Relaxed structures: Al0.25Ga0.75N/GaN on GaN(0001)

Each layer is strained to the substrate's lattice, and an alloy is one quasirandom cell.

A superlattice of the two layers (Al7Ga41N48), relaxed in r2SCAN:
96
Lattice="6.364 0 0 -3.182 5.5114 0 0 0 30.8994" pbc="T T T"
N 3.183 1.838 0.641
N -0.004 1.876 0.67
N -1.559 4.57 0.67
N 1.555 4.572 0.661
Ga 1.592 0.918 1.276
Ga 4.769 0.914 1.284
Al 0.001 3.675 1.274
Ga 3.177 3.673 1.284
N 1.628 0.939 3.224
N 4.737 0.898 3.243
N 0.037 3.696 3.168
N 3.147 3.653 3.246
Ga 0 1.844 3.816
Al 3.184 1.837 3.829
Ga -1.584 4.59 3.821
Al 1.586 4.591 3.817
N 3.182 1.834 5.723
N 1.586 4.593 5.713
N 0 1.839 5.76
N -1.586 4.593 5.77
Ga 1.593 0.923 6.393
Ga 4.772 0.915 6.382
Ga 0.007 3.674 6.394
Ga 3.176 3.673 6.373
N 4.81 0.936 8.344
N 0.003 3.634 8.348
N 3.18 3.676 8.324
N 1.555 0.939 8.354
Al -0.001 1.839 8.962
Ga 3.184 1.836 8.953
Ga -1.588 4.591 8.963
Ga 1.589 4.593 8.964
N 3.185 1.839 10.897
N -0.003 1.878 10.867
N -1.558 4.572 10.923
N 1.558 4.575 10.917
Ga 1.586 0.924 11.519
Ga 4.778 0.921 11.528
Al 0.003 3.67 11.516
Ga 3.179 3.675 11.535
N 0.038 3.692 13.412
N 1.626 0.942 13.47
N 4.741 0.901 13.489
N 3.148 3.655 13.494
Ga 0.001 1.845 14.075
Al 3.185 1.839 14.072
Ga -1.582 4.59 14.067
Al 1.588 4.591 14.061
N 0.002 1.841 16.021
N 3.184 1.838 15.965
N -1.586 4.593 16.016
N 1.589 4.592 15.959
Ga 1.6 0.923 16.639
Ga 4.768 0.915 16.628
Ga 0.009 3.68 16.646
Ga 3.176 3.672 16.625
N 1.594 0.92 18.593
N 4.771 0.917 18.587
N 0.004 3.677 18.598
N 3.18 3.674 18.585
Ga 0 1.836 19.226
Ga 3.184 1.838 19.23
Ga -1.592 4.593 19.227
Ga 1.594 4.594 19.234
N -0.001 1.837 21.184
N 3.183 1.838 21.186
N -1.592 4.593 21.184
N 1.592 4.593 21.188
Ga 1.591 0.919 21.821
Ga 4.773 0.919 21.824
Ga -0.001 3.674 21.821
Ga 3.182 3.674 21.824
N 1.591 0.919 23.778
N 4.772 0.919 23.779
N -0.001 3.674 23.778
N 3.181 3.673 23.779
Ga -0.001 1.837 24.415
Ga 3.181 1.837 24.417
Ga -1.592 4.593 24.415
Ga 1.59 4.593 24.414
N -0.001 1.836 26.371
N 3.18 1.836 26.375
N -1.593 4.593 26.371
N 1.59 4.592 26.371
Ga 1.588 0.917 27.013
Ga 4.773 0.917 27.01
Ga -0.002 3.673 27.007
Ga 3.181 3.675 27.01
N 1.587 0.916 28.97
N 4.774 0.916 28.966
N -0.002 3.673 28.96
N 3.181 3.676 28.966
Ga -0.003 1.839 29.608
Ga 3.181 1.837 29.595
Ga -1.591 4.589 29.607
Ga 1.587 4.591 29.603
